Relaxed structures: Pm-3m BaSnO3(100) on P63/mmc AgAlO2(10-10)

4 cells of BaSnO3(100) on 2 of AgAlO2(10-10), with [011] along [1-210]; the film is strained by +4.8% and −1.6% in the plane and −0.7% along its normal. The learned potential PET-MAD placed the film on the substrate, for up to three pairs of terminations. DFT then relaxed up to 6 Å on each side of the interface, with the rest of the substrate held and the rest of the film rigid, and the same atoms of each slab alone.

The interface (32 Ag, 32 Al, 20 Ba, 124 O and 20 Sn atoms), relaxed in r2SCAN+rVV10:
228
Lattice="5.7384 0 0 0 12.2236 0 0 0 53.76" pbc="T T F"
Ag 0.002 3.053 7.174
Ag 2.872 3.053 7.174
O 2.868 0.948 7.355
O 5.737 0.948 7.355
O 2.867 5.158 7.355
O 5.737 5.158 7.355
Al 1.434 0.211 8.192
Al 4.303 0.211 8.192
Al 1.434 5.895 8.191
Al 4.303 5.895 8.191
O 2.868 7.041 8.894
O 5.737 7.041 8.894
Ag 0.001 9.167 8.895
Ag 2.87 9.167 8.895
O 2.868 11.29 8.895
O 5.737 11.29 8.895
Ag 1.435 3.055 9.772
Ag 4.304 3.055 9.772
O 1.435 0.957 9.88
O 4.304 0.957 9.88
O 1.434 5.152 9.881
O 4.303 5.152 9.881
Al 0 6.134 10.644
Al 2.869 6.134 10.644
Al 0 12.2 10.645
Al 2.869 12.2 10.645
Ag 1.436 9.167 11.431
Ag 4.305 9.167 11.431
O 1.435 7.079 11.46
O 4.304 7.079 11.46
O 1.434 11.254 11.461
O 4.303 11.254 11.461
O 0 0.942 12.302
O 2.869 0.942 12.302
Ag 0.001 3.056 12.277
Ag 2.87 3.056 12.277
O 0 5.169 12.302
O 2.869 5.169 12.302
Al 1.435 0 13.123
Al 4.304 0 13.123
Al 1.435 6.112 13.123
Al 4.304 6.112 13.123
O 0 7.065 13.951
O 2.869 7.065 13.951
Ag 0 9.168 13.951
Ag 2.869 9.168 13.951
O 0 11.27 13.951
O 2.869 11.27 13.951
O 1.435 0.954 14.779
O 4.304 0.954 14.779
Ag 1.435 3.056 14.779
Ag 4.304 3.056 14.779
O 1.435 5.158 14.779
O 4.304 5.158 14.779
Al 0 0 15.607
Al 2.869 0 15.607
Al 0 6.112 15.607
Al 2.869 6.112 15.607
O 1.435 7.065 16.436
O 4.304 7.065 16.436
Ag 1.435 9.168 16.436
Ag 4.304 9.168 16.436
O 1.435 11.27 16.436
O 4.304 11.27 16.436
O 0 0.954 17.264
O 2.869 0.954 17.264
Ag 0 3.056 17.264
Ag 2.869 3.056 17.264
O 0 5.158 17.264
O 2.869 5.158 17.264
Al 1.435 0 18.092
Al 4.304 0 18.092
Al 1.435 6.112 18.092
Al 4.304 6.112 18.092
O 0 7.065 18.921
O 2.869 7.065 18.921
Ag 0 9.168 18.921
Ag 2.869 9.168 18.921
O 0 11.27 18.921
O 2.869 11.27 18.921
O 1.435 0.954 19.749
O 4.304 0.954 19.749
Ag 1.435 3.056 19.749
Ag 4.304 3.056 19.749
O 1.435 5.158 19.749
O 4.304 5.158 19.749
Al 0 0 20.577
Al 2.869 0 20.577
Al 0 6.112 20.577
Al 2.869 6.112 20.577
O 4.303 7.042 21.425
O 1.434 7.059 21.427
Ag 1.435 9.171 21.406
Ag 4.304 9.164 21.389
O 1.435 11.264 21.387
O 4.305 11.265 21.386
O 0.018 5.103 22.179
O 2.849 5.104 22.179
O 0.003 0.916 22.301
O 2.869 0.916 22.301
Ag 0 2.999 22.295
Ag 2.87 2.999 22.295
Al 1.433 6.026 23.001
Al 4.303 5.979 22.993
Al 1.437 12.135 23.111
Al 4.306 12.149 23.122
O 2.879 11.175 23.835
O 5.734 11.178 23.836
O 2.885 6.917 23.908
O 5.719 6.918 23.909
Ag 2.909 9.071 23.858
Ag 5.698 9.073 23.858
O 4.302 4.885 24.522
O 1.432 4.927 24.695
O 4.306 0.726 24.937
O 1.439 0.792 24.93
Ag 1.435 2.839 24.882
Ag 4.304 2.804 24.909
Al 0.003 5.868 25.408
Al 2.86 5.869 25.409
Al 0.027 11.928 25.689
Al 2.851 11.922 25.681
Ag 1.432 8.877 26.117
O 1.439 10.877 26.095
O 4.308 10.778 26.168
O 1.43 6.706 26.345
O 4.3 6.102 26.523
Ag 4.305 8.393 26.461
O 2.886 0.339 27.591
O 5.734 0.373 27.565
Sn 1.433 1.82 28.019
O 2.858 3.33 28.015
O 0.01 3.351 28.026
Sn 4.279 10.794 28.152
Sn 4.298 4.845 28.309
O 2.883 9.226 28.325
O 5.699 9.234 28.327
Sn 1.425 7.585 28.423
O 2.861 6.226 28.792
O 5.727 6.233 28.797
O 1.428 1.605 30.08
Ba 4.299 1.712 30.06
O 4.295 11.103 30.124
Ba 1.42 10.795 30.183
O 4.292 4.405 30.297
Ba 1.426 4.584 30.282
Ba 4.294 7.853 30.343
O 1.427 8.042 30.368
O 2.854 0.148 32.245
O 5.738 0.145 32.242
Sn 1.426 1.651 32.257
O 2.855 3.148 32.315
O 5.734 3.146 32.312
Sn 4.295 4.695 32.29
O 2.864 6.243 32.292
O 5.727 6.241 32.291
Sn 1.425 7.78 32.318
O 2.864 9.379 32.304
O 5.722 9.377 32.304
Sn 4.294 10.883 32.284
O 1.426 1.671 34.325
Ba 4.295 1.671 34.325
Ba 1.426 4.727 34.325
O 4.295 4.727 34.325
O 1.426 7.783 34.325
Ba 4.295 7.783 34.325
Ba 1.426 10.839 34.325
O 4.295 10.839 34.325
O 2.86 0.143 36.373
O 5.729 0.143 36.373
Sn 1.426 1.671 36.373
O 2.86 3.199 36.373
O 5.729 3.199 36.373
Sn 4.295 4.727 36.373
O 2.86 6.255 36.373
O 5.729 6.255 36.373
Sn 1.426 7.783 36.373
O 2.86 9.311 36.373
O 5.729 9.311 36.373
Sn 4.295 10.839 36.373
O 1.426 1.671 38.422
Ba 4.295 1.671 38.422
Ba 1.426 4.727 38.422
O 4.295 4.727 38.422
O 1.426 7.783 38.422
Ba 4.295 7.783 38.422
Ba 1.426 10.839 38.422
O 4.295 10.839 38.422
O 2.86 0.143 40.47
O 5.729 0.143 40.47
Sn 1.426 1.671 40.47
O 2.86 3.199 40.47
O 5.729 3.199 40.47
Sn 4.295 4.727 40.47
O 2.86 6.255 40.47
O 5.729 6.255 40.47
Sn 1.426 7.783 40.47
O 2.86 9.311 40.47
O 5.729 9.311 40.47
Sn 4.295 10.839 40.47
O 1.425 1.67 42.516
Ba 4.294 1.669 42.482
Ba 1.425 4.725 42.482
O 4.294 4.726 42.516
O 1.425 7.782 42.516
Ba 4.294 7.781 42.482
Ba 1.425 10.836 42.482
O 4.294 10.838 42.516
O 2.859 0.139 44.545
O 5.73 0.141 44.546
O 2.86 3.197 44.546
O 5.728 3.195 44.545
O 2.859 6.251 44.545
O 5.73 6.253 44.546
O 2.86 9.308 44.546
O 5.728 9.307 44.545
Sn 1.427 1.669 44.57
Sn 4.296 4.725 44.57
Sn 1.427 7.78 44.57
Sn 4.296 10.836 44.57
Ba 4.296 1.672 46.446
Ba 1.427 4.728 46.446
Ba 4.296 7.783 46.446
Ba 1.427 10.839 46.446
O 1.426 1.665 46.595
O 4.295 4.721 46.595
O 1.426 7.777 46.595
O 4.295 10.833 46.595

The strained slab of Pm-3m BaSnO3(100) alone (20 Ba, 60 O and 20 Sn atoms), relaxed in r2SCAN+rVV10:
100
Lattice="5.7384 0 0 0 12.2236 0 0 0 32" pbc="T T F"
O 2.861 0.119 6.83
O 5.731 0.119 6.83
Sn 1.427 1.647 6.825
O 2.861 3.175 6.83
O 5.73 3.175 6.83
Sn 4.296 4.703 6.825
O 2.861 6.231 6.83
O 5.731 6.231 6.83
Sn 1.427 7.759 6.825
O 2.861 9.287 6.83
O 5.73 9.287 6.83
Sn 4.296 10.815 6.825
O 1.426 1.647 8.831
Ba 4.296 1.648 8.787
Ba 1.427 4.704 8.787
O 4.295 4.703 8.831
O 1.426 7.759 8.831
Ba 4.296 7.76 8.787
Ba 1.427 10.816 8.787
O 4.295 10.815 8.831
O 2.861 0.12 10.87
O 5.73 0.12 10.87
Sn 1.426 1.648 10.877
O 2.861 3.176 10.87
O 5.73 3.176 10.87
Sn 4.295 4.704 10.877
O 2.861 6.232 10.87
O 5.73 6.232 10.87
Sn 1.426 7.76 10.877
O 2.861 9.288 10.87
O 5.73 9.288 10.87
Sn 4.295 10.816 10.877
O 1.426 1.649 12.914
Ba 4.295 1.649 12.914
Ba 1.426 4.705 12.914
O 4.295 4.705 12.914
O 1.426 7.761 12.914
Ba 4.295 7.761 12.914
Ba 1.426 10.817 12.914
O 4.295 10.817 12.914
O 2.86 0.121 14.962
O 5.73 0.121 14.962
Sn 1.426 1.649 14.962
O 2.86 3.177 14.962
O 5.73 3.177 14.962
Sn 4.295 4.705 14.962
O 2.86 6.233 14.962
O 5.73 6.233 14.962
Sn 1.426 7.761 14.962
O 2.86 9.289 14.962
O 5.73 9.289 14.962
Sn 4.295 10.817 14.962
O 1.426 1.649 17.01
Ba 4.295 1.649 17.01
Ba 1.426 4.705 17.01
O 4.295 4.705 17.01
O 1.426 7.761 17.01
Ba 4.295 7.761 17.01
Ba 1.426 10.817 17.01
O 4.295 10.817 17.01
O 2.86 0.121 19.058
O 5.73 0.121 19.058
Sn 1.426 1.649 19.058
O 2.86 3.177 19.058
O 5.73 3.177 19.058
Sn 4.295 4.705 19.058
O 2.86 6.233 19.058
O 5.73 6.233 19.058
Sn 1.426 7.761 19.058
O 2.86 9.289 19.058
O 5.73 9.289 19.058
Sn 4.295 10.817 19.058
O 1.425 1.648 21.104
Ba 4.294 1.647 21.071
Ba 1.425 4.703 21.071
O 4.295 4.704 21.104
O 1.425 7.76 21.104
Ba 4.294 7.759 21.071
Ba 1.425 10.815 21.071
O 4.295 10.816 21.104
O 2.859 0.117 23.134
O 5.73 0.119 23.134
O 2.861 3.175 23.134
O 5.729 3.173 23.134
O 2.859 6.229 23.134
O 5.73 6.231 23.134
O 2.861 9.287 23.134
O 5.729 9.285 23.134
Sn 1.427 1.647 23.159
Sn 4.296 4.703 23.159
Sn 1.427 7.759 23.159
Sn 4.296 10.815 23.159
Ba 4.296 1.65 25.034
Ba 1.427 4.706 25.034
Ba 4.296 7.761 25.034
Ba 1.427 10.817 25.034
O 1.426 1.644 25.184
O 4.296 4.699 25.184
O 1.426 7.755 25.184
O 4.296 10.811 25.184

The interface (32 Ag, 32 Al, 20 Ba, 124 O and 20 Sn atoms), relaxed in r2SCAN+rVV10:
228
Lattice="5.7384 0 0 0 12.2236 0 0 0 53.76" pbc="T T F"
Ag 0.002 3.053 6.71
Ag 2.872 3.053 6.71
O 2.868 0.948 6.891
O 5.737 0.948 6.891
O 2.867 5.158 6.891
O 5.737 5.158 6.891
Al 1.434 0.211 7.728
Al 4.303 0.211 7.728
Al 1.434 5.895 7.727
Al 4.303 5.895 7.727
O 2.868 7.041 8.43
O 5.737 7.041 8.43
Ag 0.001 9.167 8.431
Ag 2.87 9.167 8.431
O 2.868 11.29 8.431
O 5.737 11.29 8.431
Ag 1.435 3.055 9.308
Ag 4.304 3.055 9.308
O 1.435 0.957 9.416
O 4.304 0.957 9.416
O 1.434 5.152 9.416
O 4.303 5.152 9.416
Al 0 6.134 10.18
Al 2.869 6.134 10.18
Al 0 12.2 10.181
Al 2.869 12.2 10.181
O 1.435 7.079 10.996
O 4.304 7.079 10.996
Ag 1.436 9.167 10.967
Ag 4.305 9.167 10.967
O 1.434 11.254 10.997
O 4.303 11.254 10.997
O 0 0.942 11.838
O 2.869 0.942 11.838
Ag 0.001 3.056 11.813
Ag 2.87 3.056 11.813
O 0 5.169 11.838
O 2.869 5.169 11.838
Al 1.435 0 12.659
Al 4.304 0 12.659
Al 1.435 6.112 12.659
Al 4.304 6.112 12.659
O 0 7.065 13.487
O 2.869 7.065 13.487
Ag 0 9.168 13.487
Ag 2.869 9.168 13.487
O 0 11.27 13.487
O 2.869 11.27 13.487
O 1.435 0.954 14.315
O 4.304 0.954 14.315
Ag 1.435 3.056 14.315
Ag 4.304 3.056 14.315
O 1.435 5.158 14.315
O 4.304 5.158 14.315
Al 0 0 15.143
Al 2.869 0 15.143
Al 0 6.112 15.143
Al 2.869 6.112 15.143
O 1.435 7.065 15.972
O 4.304 7.065 15.972
Ag 1.435 9.168 15.972
Ag 4.304 9.168 15.972
O 1.435 11.27 15.972
O 4.304 11.27 15.972
O 0 0.954 16.8
O 2.869 0.954 16.8
Ag 0 3.056 16.8
Ag 2.869 3.056 16.8
O 0 5.158 16.8
O 2.869 5.158 16.8
Al 1.435 0 17.628
Al 4.304 0 17.628
Al 1.435 6.112 17.628
Al 4.304 6.112 17.628
O 0 7.065 18.456
O 2.869 7.065 18.456
Ag 0 9.168 18.456
Ag 2.869 9.168 18.456
O 0 11.27 18.456
O 2.869 11.27 18.456
O 1.435 0.954 19.285
O 4.304 0.954 19.285
Ag 1.435 3.056 19.285
Ag 4.304 3.056 19.285
O 1.435 5.158 19.285
O 4.304 5.158 19.285
Al 0 0 20.113
Al 2.869 0 20.113
Al 0 6.112 20.113
Al 2.869 6.112 20.113
O 1.435 7.057 20.939
O 4.302 7.056 20.935
O 1.436 11.278 20.946
O 4.304 11.285 20.943
Ag 1.437 9.168 20.964
Ag 4.304 9.171 20.953
O 0.009 0.969 21.78
O 2.863 0.969 21.78
Ag 0.001 3.058 21.813
Ag 2.868 3.058 21.815
O 0.002 5.146 21.78
O 2.865 5.148 21.78
Al 1.439 0.021 22.598
Al 4.303 0.043 22.594
Al 1.435 6.096 22.591
Al 4.299 6.088 22.585
O 2.875 7.079 23.369
O 5.728 7.079 23.352
O 2.881 11.277 23.391
O 5.732 11.272 23.374
Ag 2.901 9.179 23.469
Ag 5.716 9.175 23.46
O 4.308 0.971 24.295
O 1.433 5.172 24.346
O 4.3 5.179 24.316
O 1.437 0.95 24.372
Ag 1.434 3.062 24.37
Ag 4.306 3.072 24.366
Al 5.726 6.315 25.015
Al 0.002 12.042 25.037
Al 2.871 6.328 25.051
Al 2.873 12.05 25.071
O 1.414 7.094 25.812
O 1.43 11.233 25.841
O 4.312 6.999 25.939
Ag 1.44 9.155 25.879
O 4.317 11.451 25.988
Ag 4.379 9.215 26.406
O 4.846 3.466 28.645
O 4.849 9.552 28.624
Ba 4.827 0.337 28.747
O 1.988 0.395 28.673
O 1.999 6.373 28.695
Ba 1.977 3.459 28.826
Ba 4.839 6.455 28.758
Ba 1.957 9.625 28.904
Sn 1.973 0.401 30.683
O 0.541 1.912 30.715
O 3.416 1.908 30.717
Sn 4.847 3.429 30.684
Sn 1.978 6.472 30.688
O 0.544 8.029 30.689
O 3.408 8.028 30.695
Sn 4.839 9.528 30.695
O 0.529 11.063 30.695
O 3.412 11.06 30.699
O 0.544 4.942 30.756
O 3.416 4.942 30.763
O 1.974 0.359 32.735
O 1.975 6.515 32.741
O 4.846 9.538 32.746
Ba 4.844 0.386 32.762
Ba 1.977 3.43 32.772
O 4.848 3.407 32.752
Ba 4.846 6.47 32.763
Ba 1.974 9.536 32.785
Sn 1.976 0.371 34.785
O 0.541 1.899 34.785
O 3.41 1.899 34.785
Sn 4.845 3.427 34.785
O 0.541 4.955 34.785
O 3.41 4.955 34.785
Sn 1.976 6.483 34.785
O 0.541 8.011 34.785
O 3.41 8.011 34.785
Sn 4.845 9.539 34.785
O 0.541 11.067 34.785
O 3.41 11.067 34.785
O 1.976 0.371 36.833
Ba 4.845 0.371 36.833
Ba 1.976 3.427 36.833
O 4.845 3.427 36.833
O 1.976 6.483 36.833
Ba 4.845 6.483 36.833
Ba 1.976 9.539 36.833
O 4.845 9.539 36.833
Sn 1.976 0.371 38.882
O 0.541 1.899 38.882
O 3.41 1.899 38.882
Sn 4.845 3.427 38.882
O 0.541 4.955 38.882
O 3.41 4.955 38.882
Sn 1.976 6.483 38.882
O 0.541 8.011 38.882
O 3.41 8.011 38.882
Sn 4.845 9.539 38.882
O 0.541 11.067 38.882
O 3.41 11.067 38.882
O 1.976 0.371 40.93
Ba 4.845 0.371 40.93
Ba 1.976 3.427 40.93
O 4.845 3.427 40.93
O 1.976 6.483 40.93
Ba 4.845 6.483 40.93
Ba 1.976 9.539 40.93
O 4.845 9.539 40.93
Sn 1.978 0.369 42.968
O 0.542 1.896 42.972
O 3.413 1.898 42.971
Sn 4.847 3.425 42.968
O 0.544 4.954 42.971
O 3.411 4.952 42.972
Sn 1.978 6.48 42.968
O 0.542 8.008 42.972
O 3.413 8.009 42.971
Sn 4.847 9.536 42.968
O 0.544 11.065 42.971
O 3.411 11.064 42.972
O 1.976 0.368 45.014
O 4.846 3.424 45.014
O 1.976 6.479 45.014
O 4.846 9.535 45.014
Ba 4.846 0.368 45.069
Ba 1.977 3.424 45.069
Ba 4.846 6.48 45.069
Ba 1.977 9.536 45.069
Sn 1.979 0.368 47.028
O 0.542 1.894 47.024
O 3.414 1.895 47.025
Sn 4.848 3.424 47.028
O 3.411 4.95 47.024
O 0.545 4.951 47.025
Sn 1.979 6.48 47.028
O 0.542 8.006 47.024
O 3.414 8.007 47.025
Sn 4.848 9.536 47.028
O 0.545 11.063 47.025
O 3.411 11.062 47.024

The strained slab of Pm-3m BaSnO3(100) alone (20 Ba, 60 O and 20 Sn atoms), relaxed in r2SCAN+rVV10:
100
Lattice="5.7384 0 0 0 12.2236 0 0 0 32" pbc="T T F"
O 1.979 0.37 6.819
O 4.848 3.426 6.819
O 1.979 6.482 6.819
O 4.848 9.538 6.819
Ba 4.848 0.372 6.974
Ba 1.979 3.428 6.974
Ba 4.848 6.484 6.974
Ba 1.979 9.54 6.974
Sn 1.979 0.371 8.839
Sn 4.848 3.427 8.839
Sn 1.979 6.483 8.839
Sn 4.848 9.539 8.839
O 0.544 1.899 8.87
O 3.413 1.899 8.87
O 0.544 4.955 8.87
O 3.413 4.955 8.87
O 0.544 8.011 8.87
O 3.413 8.011 8.87
O 0.544 11.067 8.87
O 3.413 11.067 8.87
O 1.978 0.371 10.9
Ba 4.848 0.372 10.925
Ba 1.978 3.428 10.925
O 4.848 3.427 10.9
O 1.978 6.483 10.9
Ba 4.848 6.484 10.925
Ba 1.978 9.54 10.925
O 4.848 9.539 10.9
Sn 1.978 0.372 12.941
O 0.544 1.901 12.941
O 3.413 1.901 12.941
Sn 4.848 3.428 12.941
O 0.544 4.956 12.941
O 3.413 4.956 12.941
Sn 1.978 6.484 12.941
O 0.544 8.012 12.941
O 3.413 8.012 12.941
Sn 4.848 9.54 12.941
O 0.544 11.068 12.941
O 3.413 11.068 12.941
O 1.978 0.372 14.989
Ba 4.848 0.372 14.989
Ba 1.978 3.428 14.989
O 4.848 3.428 14.989
O 1.978 6.484 14.989
Ba 4.848 6.484 14.989
Ba 1.978 9.54 14.989
O 4.848 9.54 14.989
Sn 1.978 0.372 17.037
O 0.544 1.901 17.037
O 3.413 1.901 17.037
Sn 4.848 3.428 17.037
O 0.544 4.956 17.037
O 3.413 4.956 17.037
Sn 1.978 6.484 17.037
O 0.544 8.012 17.037
O 3.413 8.012 17.037
Sn 4.848 9.54 17.037
O 0.544 11.068 17.037
O 3.413 11.068 17.037
O 1.978 0.372 19.086
Ba 4.848 0.372 19.086
Ba 1.978 3.428 19.086
O 4.848 3.428 19.086
O 1.978 6.484 19.086
Ba 4.848 6.484 19.086
Ba 1.978 9.54 19.086
O 4.848 9.54 19.086
Sn 1.98 0.37 21.124
O 0.544 1.897 21.128
O 3.415 1.899 21.127
Sn 4.85 3.426 21.124
O 0.546 4.955 21.127
O 3.413 4.953 21.128
Sn 1.98 6.482 21.124
O 0.544 8.009 21.128
O 3.415 8.011 21.127
Sn 4.85 9.538 21.124
O 0.546 11.067 21.127
O 3.413 11.065 21.128
O 1.979 0.369 23.17
Ba 4.848 0.369 23.224
Ba 1.979 3.425 23.224
O 4.848 3.425 23.17
O 1.979 6.481 23.17
Ba 4.848 6.481 23.224
Ba 1.979 9.537 23.224
O 4.848 9.537 23.17
Sn 1.981 0.369 25.183
O 0.545 1.895 25.18
O 3.417 1.896 25.181
Sn 4.85 3.425 25.183
O 0.548 4.952 25.181
O 3.414 4.951 25.18
Sn 1.981 6.481 25.183
O 0.545 8.007 25.18
O 3.417 8.008 25.181
Sn 4.85 9.537 25.183
O 0.548 11.064 25.181
O 3.414 11.063 25.18
